Relaxed crystal structures

K6O2Se (P-31m), relaxed in r2SCAN+rVV10:
{"group": "P-31m", "cell": {"a": 6.908, "c": 6.826}, "sites": [["K", "6k", 0.3824, 0, 0.2095], ["O", "2c", "1/3", "2/3", 0], ["Se", "1b", 0, 0, 0.5]]}

K4(O2)Br2 (I4/mmm), relaxed in r2SCAN+rVV10:
{"group": "I4/mmm", "cell": {"a": 4.945, "c": 18}, "sites": [["K", "4c", 0, 0.5, 0], ["K", "4e", 0, 0, 0.1723], ["O", "4e", 0, 0, 0.0411], ["Br", "4e", 0, 0, 0.3538]]}

K4(O2)F2 (C2/m), relaxed in r2SCAN+rVV10:
{"group": "C2/m", "cell": {"a": 13.257, "b": 3.938, "c": 5.663, "beta": 100.89}, "sites": [["K", "4i", 0.629, 0, 0.067], ["K", "4i", 0.1281, 0, 0.5535], ["O", "4i", -0.0043, 0, 0.1304], ["F", "4i", 0.2624, 0, 0.2728]]}

K4(O2)Cl2 (I4/mmm), relaxed in r2SCAN+rVV10:
{"group": "I4/mmm", "cell": {"a": 4.888, "c": 17.462}, "sites": [["K", "4c", 0, 0.5, 0], ["K", "4e", 0, 0, 0.1766], ["O", "4e", 0, 0, 0.0423], ["Cl", "4e", 0, 0, 0.3536]]}

K4(O2)F2 (Cmmm), relaxed in r2SCAN+rVV10:
{"group": "Cmmm", "cell": {"a": 7.346, "b": 12.413, "c": 3.835}, "sites": [["K", "4h", 0.2082, 0, 0.5], ["K", "4i", 0, 0.2496, 0], ["O", "4i", 0, 0.0594, 0], ["F", "4f", 0.25, 0.25, 0.5]]}

K3(O2)Br (P4/mmm), relaxed in r2SCAN+rVV10:
{"group": "P4/mmm", "cell": {"a": 4.972, "c": 6.248}, "sites": [["K", "2f", 0, 0.5, 0], ["K", "1b", 0, 0, 0.5], ["O", "2g", 0, 0, 0.1184], ["Br", "1d", 0.5, 0.5, 0.5]]}

K3(O2)I (P4/mmm), relaxed in r2SCAN+rVV10:
{"group": "P4/mmm", "cell": {"a": 5.059, "c": 6.266}, "sites": [["K", "2f", 0, 0.5, 0], ["K", "1b", 0, 0, 0.5], ["O", "2g", 0, 0, 0.1181], ["I", "1d", 0.5, 0.5, 0.5]]}

K3(O2)I (P4/mmm), relaxed in HSEsol:
{"group": "P4/mmm", "cell": {"a": 5.055, "c": 6.237}, "sites": [["K", "2f", 0, 0.5, 0], ["K", "1b", 0, 0, 0.5], ["O", "2g", 0, 0, 0.1161], ["I", "1d", 0.5, 0.5, 0.5]]}

K5(O2)Br3 (P4/mmm), relaxed in r2SCAN+rVV10:
{"group": "P4/mmm", "cell": {"a": 4.875, "c": 12.52}, "sites": [["K", "2f", 0, 0.5, 0], ["K", "2g", 0, 0, 0.2481], ["K", "1d", 0.5, 0.5, 0.5], ["O", "2g", 0, 0, 0.0591], ["Br", "2h", 0.5, 0.5, 0.2246], ["Br", "1b", 0, 0, 0.5]]}

K5(O2)Br3 (P4/mbm), relaxed in r2SCAN+rVV10:
{"group": "P4/mbm", "cell": {"a": 6.765, "c": 12.659}, "sites": [["K", "2c", 0, 0.5, 0.5], ["K", "4e", 0, 0, 0.2481], ["K", "4g", 0.1853, 0.6853, 0], ["O", "4e", 0, 0, 0.0586], ["Br", "2b", 0, 0, 0.5], ["Br", "4f", 0, 0.5, 0.2326]]}

KOF (I4mm), relaxed in r2SCAN+rVV10:
{"group": "I4mm", "cell": {"a": 3.757, "c": 6.828}, "sites": [["K", "2a", 0, 0, 0], ["O", "2a", 0, 0, 0.3883], ["F", "2a", 0, 0, 0.6067]]}

K6(O2)Br4 (R-3c), relaxed in r2SCAN+rVV10:
{"group": "R-3c", "cell": {"a": 12.582, "c": 16.015}, "sites": [["K", "36f", 0.1932, 0.0289, 0.1025], ["O", "12c", 0, 0, 0.0465], ["Br", "6a", 0, 0, 0.25], ["Br", "18e", 0.3737, 0, 0.25]]}

K5(O2)Br3 (Pcca), relaxed in r2SCAN+rVV10:
{"group": "Pcca", "cell": {"a": 6.79, "b": 25.102, "c": 6.79}, "sites": [["K", "8f", 0.1904, 0.1849, 0.5596], ["K", "4c", 0, 0.0593, 0.25], ["K", "4c", 0, 0.3097, 0.25], ["K", "4c", 0, 0.5668, 0.25], ["O", "4c", 0, 0.155, 0.25], ["O", "4c", 0, 0.2141, 0.25], ["Br", "4c", 0, 0.9286, 0.25], ["Br", "4c", 0, 0.4376, 0.25], ["Br", "4c", 0, 0.6997, 0.25]]}

K5(O2)Br3 (C2/m), relaxed in r2SCAN+rVV10:
{"group": "C2/m", "cell": {"a": 16.945, "b": 4.917, "c": 7.716, "beta": 110.83}, "sites": [["K", "4i", 0.1252, 0, 0.4095], ["K", "4i", 0.8736, 0, 0.0881], ["K", "2b", 0, 0.5, 0], ["O", "4i", 0.0268, 0, 0.0995], ["Br", "2d", 0, 0.5, 0.5], ["Br", "4i", 0.71, 0, 0.2144]]}
